Relaxed surfaces of RaCu9Al4 (I4/mcm)

Miller indices refer to the conventional cell with roughly a = 8.4 Å, c = 11.8 Å. A slab's termination, or an adsorbate's site, needn't be the most stable one. Unless it was free, the lattice is the bulk crystal's, which may come from another functional.

A (001) slab with Al8Cu5Ra3 beyond the crystal's formula (Al20Cu32Ra6), relaxed in r2SCAN:
58
Lattice="8.4265 0 0 0 8.4265 0 0 0 27.8071" pbc="T T F"
Ra 4.147 4.172 7.764
Ra 0.067 8.385 7.764
Al 7.569 3.312 8.734
Al 5.071 7.525 8.734
Cu 3.291 0.889 8.94
Cu 0.922 5.102 8.94
Al 5.734 1.537 9.571
Al 1.582 2.637 9.598
Al 6.906 5.75 9.571
Al 2.631 6.85 9.598
Cu 1.729 0.476 10.95
Cu 7.923 1.729 10.903
Cu 3.724 2.464 10.939
Cu 5.955 3.704 10.885
Cu 2.484 4.689 10.95
Cu 4.716 5.942 10.903
Cu 0.489 6.677 10.939
Cu 6.685 7.918 10.885
Cu 8.416 4.171 10.994
Cu 4.224 8.385 10.994
Al 5.745 1.518 12.306
Al 1.533 2.668 12.338
Al 6.895 5.731 12.306
Al 2.68 6.881 12.338
Cu 3.277 0.936 13.05
Cu 0.937 5.149 13.05
Cu 7.464 3.25 13.059
Cu 5.176 7.463 13.059
Ra 8.411 0 13.904
Ra 4.229 4.213 13.904
Cu 5.176 0.963 14.748
Cu 7.464 5.177 14.748
Cu 0.937 3.277 14.757
Cu 3.277 7.491 14.757
Al 2.68 1.545 15.469
Al 6.895 2.695 15.501
Al 1.533 5.759 15.469
Al 5.745 6.909 15.501
Cu 4.224 0.042 16.813
Cu 8.416 4.255 16.813
Cu 6.685 0.509 16.922
Cu 0.489 1.749 16.868
Cu 4.716 2.484 16.904
Cu 2.484 3.737 16.857
Cu 5.955 4.722 16.922
Cu 3.724 5.963 16.868
Cu 7.923 6.697 16.904
Cu 1.729 7.95 16.857
Al 2.631 1.576 18.209
Al 6.906 2.676 18.236
Al 1.582 5.79 18.209
Al 5.734 6.89 18.236
Cu 0.922 3.324 18.867
Cu 3.291 7.537 18.867
Al 5.071 0.901 19.073
Al 7.569 5.114 19.073
Ra 0.067 0.041 20.043
Ra 4.147 4.255 20.043

A (001) slab with Al6Cu7Ra3 beyond the crystal's formula (Al18Cu34Ra6), relaxed in r2SCAN:
58
Lattice="8.4265 0 0 0 8.4265 0 0 0 27.8071" pbc="T T F"
Ra 4.171 4.242 7.805
Ra 0.029 8.384 7.805
Al 7.551 3.338 8.779
Cu 3.308 0.893 8.939
Cu 0.924 5.138 8.932
Cu 5.106 7.522 8.939
Al 5.715 1.502 9.542
Al 1.585 2.656 9.578
Al 6.869 5.799 9.578
Al 2.679 6.892 9.579
Cu 1.732 0.496 10.942
Cu 7.92 1.751 10.894
Cu 3.723 2.486 10.932
Cu 5.964 3.707 10.894
Cu 2.477 4.713 10.936
Cu 4.71 5.945 10.942
Cu 0.5 6.69 10.936
Cu 6.699 7.936 10.932
Cu 8.422 4.209 10.991
Cu 4.207 8.42 11.03
Al 5.75 1.537 12.288
Al 1.522 2.686 12.306
Al 6.899 5.735 12.306
Al 2.674 6.887 12.315
Cu 3.261 0.963 13.067
Cu 7.471 3.258 13.061
Cu 0.943 5.157 13.069
Cu 5.176 7.475 13.067
Ra 8.421 0.005 13.904
Ra 4.219 4.208 13.904
Cu 5.169 0.955 14.746
Cu 0.952 3.25 14.74
Cu 7.463 5.165 14.74
Cu 3.27 7.483 14.738
Al 2.691 1.528 15.501
Al 6.89 2.677 15.519
Al 1.539 5.752 15.492
Al 5.741 6.905 15.501
Cu 4.218 0.005 16.816
Cu 0.006 4.219 16.777
Cu 6.676 0.507 16.913
Cu 0.49 1.727 16.875
Cu 4.72 2.463 16.913
Cu 2.482 3.717 16.865
Cu 5.94 4.703 16.875
Cu 3.714 5.95 16.871
Cu 7.93 6.695 16.865
Cu 1.737 7.927 16.871
Al 2.628 1.557 18.229
Al 1.534 5.747 18.228
Al 5.77 6.841 18.229
Al 6.924 2.711 18.265
Cu 0.905 3.32 18.868
Cu 7.533 5.118 18.868
Cu 3.289 7.502 18.875
Al 5.089 0.875 19.028
Ra 4.185 4.256 20.003
Ra 0.043 8.398 20.003

A (001) slab with Al10Cu3Ra3 beyond the crystal's formula (Al22Cu30Ra6), relaxed in r2SCAN:
58
Lattice="8.4265 0 0 0 8.4265 0 0 0 27.8071" pbc="T T F"
Ra 4.219 4.145 7.724
Ra 0.068 8.421 7.724
Al 5.103 7.536 8.675
Al 7.518 3.235 8.767
Al 0.978 5.122 8.767
Cu 3.318 0.895 8.944
Al 5.723 1.507 9.603
Al 1.606 2.607 9.589
Al 6.89 5.75 9.56
Al 2.707 6.917 9.603
Cu 7.94 1.724 10.911
Cu 5.972 3.703 10.889
Cu 0.026 4.187 10.92
Cu 2.489 4.7 10.911
Cu 4.728 5.937 10.89
Cu 0.51 6.668 10.889
Cu 6.703 7.912 10.89
Cu 1.745 0.472 10.957
Cu 3.741 2.468 10.957
Cu 4.262 8.378 11.009
Al 5.764 1.529 12.345
Al 1.537 2.677 12.346
Al 6.918 5.722 12.295
Al 2.685 6.875 12.345
Cu 3.285 0.928 13.044
Cu 7.492 3.27 13.024
Cu 0.944 5.148 13.024
Cu 5.187 7.453 13.07
Ra 4.225 4.225 13.904
Ra 8.415 8.415 13.904
Cu 7.453 5.187 14.737
Cu 5.148 0.944 14.784
Cu 0.928 3.285 14.763
Cu 3.27 7.492 14.784
Al 2.677 1.537 15.461
Al 6.875 2.685 15.462
Al 1.529 5.764 15.462
Al 5.722 6.918 15.512
Cu 8.378 4.262 16.798
Cu 4.187 0.026 16.887
Cu 6.668 0.51 16.918
Cu 0.472 1.745 16.85
Cu 4.7 2.489 16.896
Cu 2.468 3.741 16.85
Cu 5.937 4.728 16.917
Cu 3.703 5.972 16.918
Cu 7.912 6.703 16.917
Cu 1.724 7.94 16.896
Al 2.607 1.606 18.218
Al 6.917 2.707 18.204
Al 1.507 5.723 18.204
Al 5.75 6.89 18.247
Cu 0.895 3.318 18.863
Al 5.122 0.978 19.04
Al 3.235 7.518 19.04
Al 7.536 5.103 19.132
Ra 8.421 0.068 20.083
Ra 4.145 4.219 20.083

A (001) slab with Al12CuRa3 beyond the crystal's formula (Al24Cu28Ra6), relaxed in r2SCAN:
58
Lattice="8.4265 0 0 0 8.4265 0 0 0 27.8071" pbc="T T F"
Ra 0 0 7.691
Ra 4.213 4.213 7.691
Al 3.268 0.945 8.727
Al 7.481 3.268 8.727
Al 0.945 5.159 8.727
Al 5.159 7.481 8.727
Al 5.737 1.524 9.59
Al 1.524 2.689 9.59
Al 6.903 5.737 9.59
Al 2.689 6.903 9.59
Cu 4.213 0 10.927
Cu 1.742 0.498 10.9
Cu 7.929 1.742 10.9
Cu 3.715 2.471 10.9
Cu 5.955 3.715 10.9
Cu 0 4.213 10.927
Cu 2.471 4.711 10.9
Cu 4.711 5.955 10.9
Cu 0.498 6.684 10.9
Cu 6.684 7.929 10.9
Al 5.744 1.531 12.337
Al 1.531 2.682 12.337
Al 6.896 5.744 12.337
Al 2.682 6.896 12.337
Cu 3.274 0.939 13.027
Cu 7.488 3.274 13.027
Cu 0.939 5.152 13.027
Cu 5.152 7.488 13.027
Ra 0 0 13.904
Ra 4.213 4.213 13.904
Cu 5.152 0.939 14.78
Cu 0.939 3.274 14.78
Cu 7.488 5.152 14.78
Cu 3.274 7.488 14.78
Al 2.682 1.531 15.47
Al 6.896 2.682 15.47
Al 1.531 5.744 15.47
Al 5.744 6.896 15.47
Cu 4.213 0 16.88
Cu 6.684 0.498 16.907
Cu 0.498 1.742 16.907
Cu 4.711 2.471 16.907
Cu 2.471 3.715 16.907
Cu 0 4.213 16.88
Cu 5.955 4.711 16.907
Cu 3.715 5.955 16.907
Cu 7.929 6.684 16.907
Cu 1.742 7.929 16.907
Al 2.689 1.524 18.217
Al 6.903 2.689 18.217
Al 1.524 5.737 18.217
Al 5.737 6.903 18.217
Al 5.159 0.945 19.08
Al 0.945 3.268 19.08
Al 7.481 5.159 19.08
Al 3.268 7.481 19.08
Ra 0 0 20.116
Ra 4.213 4.213 20.116

A (001) slab with Ra2 beyond the crystal's formula (Al16Cu36Ra6), relaxed in r2SCAN:
58
Lattice="8.4265 0 0 0 8.4265 0 0 0 27.8071" pbc="T T F"
Ra 0 0 7.827
Ra 4.213 4.213 7.827
Cu 3.3 0.913 8.936
Cu 7.513 3.3 8.936
Cu 0.913 5.126 8.936
Cu 5.126 7.513 8.936
Al 5.748 1.534 9.567
Al 1.534 2.679 9.567
Al 6.892 5.748 9.567
Al 2.679 6.892 9.567
Cu 1.734 0.499 10.931
Cu 7.927 1.734 10.931
Cu 3.714 2.479 10.931
Cu 5.947 3.714 10.931
Cu 2.479 4.713 10.931
Cu 4.713 5.947 10.931
Cu 0.499 6.692 10.931
Cu 6.692 7.927 10.931
Cu 4.213 0 11.011
Cu 0 4.213 11.011
Al 5.744 1.531 12.301
Al 1.531 2.683 12.301
Al 6.896 5.744 12.301
Al 2.683 6.896 12.301
Cu 3.258 0.955 13.071
Cu 7.471 3.258 13.071
Cu 0.955 5.168 13.071
Cu 5.168 7.471 13.071
Ra 0 0 13.904
Ra 4.213 4.213 13.904
Cu 5.168 0.955 14.736
Cu 0.955 3.258 14.736
Cu 7.471 5.168 14.736
Cu 3.258 7.471 14.736
Al 2.683 1.531 15.506
Al 6.896 2.683 15.506
Al 1.531 5.744 15.506
Al 5.744 6.896 15.506
Cu 4.213 0 16.796
Cu 0 4.213 16.796
Cu 6.692 0.499 16.876
Cu 0.499 1.734 16.876
Cu 4.713 2.479 16.876
Cu 2.479 3.714 16.876
Cu 5.947 4.713 16.876
Cu 3.714 5.947 16.876
Cu 7.927 6.692 16.876
Cu 1.734 7.927 16.876
Al 2.679 1.534 18.24
Al 6.892 2.679 18.24
Al 1.534 5.748 18.24
Al 5.748 6.892 18.24
Cu 5.126 0.913 18.871
Cu 0.913 3.3 18.871
Cu 7.513 5.126 18.871
Cu 3.3 7.513 18.871
Ra 0 0 19.98
Ra 4.213 4.213 19.98

A (001) slab with Al4Cu7Ra5 beyond the crystal's formula (Al32Cu70Ra12), relaxed in r2SCAN:
114
Lattice="8.4265 0 0 0 16.853 0 0 0 27.8071" pbc="T T F"
Ra 0.008 8.438 7.819
Ra 4.24 12.596 7.815
Ra 4.2 4.228 7.866
Ra 0.035 16.832 7.871
Cu 7.493 3.309 8.92
Cu 0.888 5.138 8.935
Cu 5.124 7.519 8.932
Cu 3.312 9.339 8.938
Cu 7.545 11.717 8.944
Cu 0.942 13.531 8.927
Cu 5.22 15.844 8.957
Al 5.806 1.511 9.578
Al 1.455 2.745 9.641
Al 6.884 5.756 9.567
Al 2.672 6.897 9.566
Al 5.764 9.958 9.568
Al 1.551 11.105 9.583
Al 6.937 14.135 9.581
Al 2.718 15.236 9.579
Cu 4.143 0.07 10.804
Cu 1.742 0.526 10.893
Cu 3.675 2.473 10.886
Cu 5.922 3.704 10.924
Cu 2.458 4.724 10.944
Cu 4.707 5.948 10.928
Cu 0.5 6.69 10.939
Cu 6.699 7.929 10.931
Cu 1.735 8.928 10.935
Cu 3.724 10.9 10.941
Cu 5.975 12.129 10.947
Cu 0.525 15.117 10.934
Cu 6.692 16.34 10.948
Cu 7.927 1.737 10.971
Cu 8.377 4.231 11.041
Cu 4.216 8.424 11.008
Cu 7.936 10.17 10.952
Cu 0.031 12.645 11.035
Cu 2.493 13.118 10.978
Cu 4.736 14.371 10.952
Al 5.716 1.504 12.278
Al 1.525 2.693 12.333
Al 6.877 5.759 12.32
Al 2.683 6.903 12.304
Al 5.749 9.957 12.3
Al 1.537 11.097 12.34
Al 6.907 14.163 12.33
Al 2.711 15.341 12.271
Cu 3.275 0.935 13.019
Cu 5.147 15.916 13
Cu 7.442 3.247 13.082
Cu 0.952 5.176 13.077
Cu 5.168 7.478 13.068
Cu 3.269 9.377 13.068
Cu 7.48 11.692 13.094
Cu 0.962 13.607 13.102
Ra 4.213 4.21 13.893
Ra 0 8.43 13.914
Ra 4.209 12.642 13.913
Ra 0.004 16.851 13.894
Cu 5.16 0.947 14.713
Cu 0.945 3.263 14.739
Cu 7.472 5.162 14.739
Cu 3.261 7.464 14.73
Cu 5.198 9.392 14.726
Cu 3.251 15.886 14.705
Cu 0.938 11.705 14.788
Cu 7.492 13.577 14.807
Al 2.676 1.543 15.468
Al 6.89 2.683 15.507
Al 1.53 5.737 15.503
Al 5.763 6.881 15.487
Al 2.688 9.947 15.474
Al 6.924 11.136 15.529
Al 1.502 14.152 15.536
Al 5.733 15.329 15.477
Cu 8.423 4.215 16.799
Cu 4.263 8.408 16.766
Cu 4.712 10.902 16.836
Cu 1.72 16.375 16.829
Cu 4.183 16.848 16.772
Cu 6.664 0.51 16.86
Cu 0.49 1.74 16.866
Cu 4.704 2.469 16.855
Cu 2.478 3.711 16.872
Cu 5.941 4.711 16.876
Cu 3.713 5.95 16.868
Cu 7.932 6.691 16.879
Cu 1.755 7.916 16.863
Cu 6.718 8.936 16.884
Cu 0.538 10.167 16.921
Cu 2.471 12.114 16.914
Cu 5.947 13.153 16.859
Cu 3.689 14.376 16.873
Cu 7.904 15.121 16.856
Cu 0.07 12.57 17.004
Al 2.663 1.535 18.224
Al 6.876 2.681 18.239
Al 1.541 5.743 18.241
Al 5.756 6.884 18.24
Al 2.758 9.895 18.166
Al 6.834 11.129 18.229
Al 1.495 14.257 18.228
Al 5.703 15.358 18.226
Cu 5.094 0.923 18.863
Cu 0.901 3.301 18.87
Cu 7.516 5.12 18.875
Cu 3.326 7.501 18.872
Cu 5.147 9.33 18.887
Cu 7.42 13.649 18.85
Cu 3.272 15.962 18.881
Ra 0.013 8.412 19.941
Ra 4.178 12.661 19.936
Ra 8.4 0.044 19.992
Ra 4.205 4.202 19.988
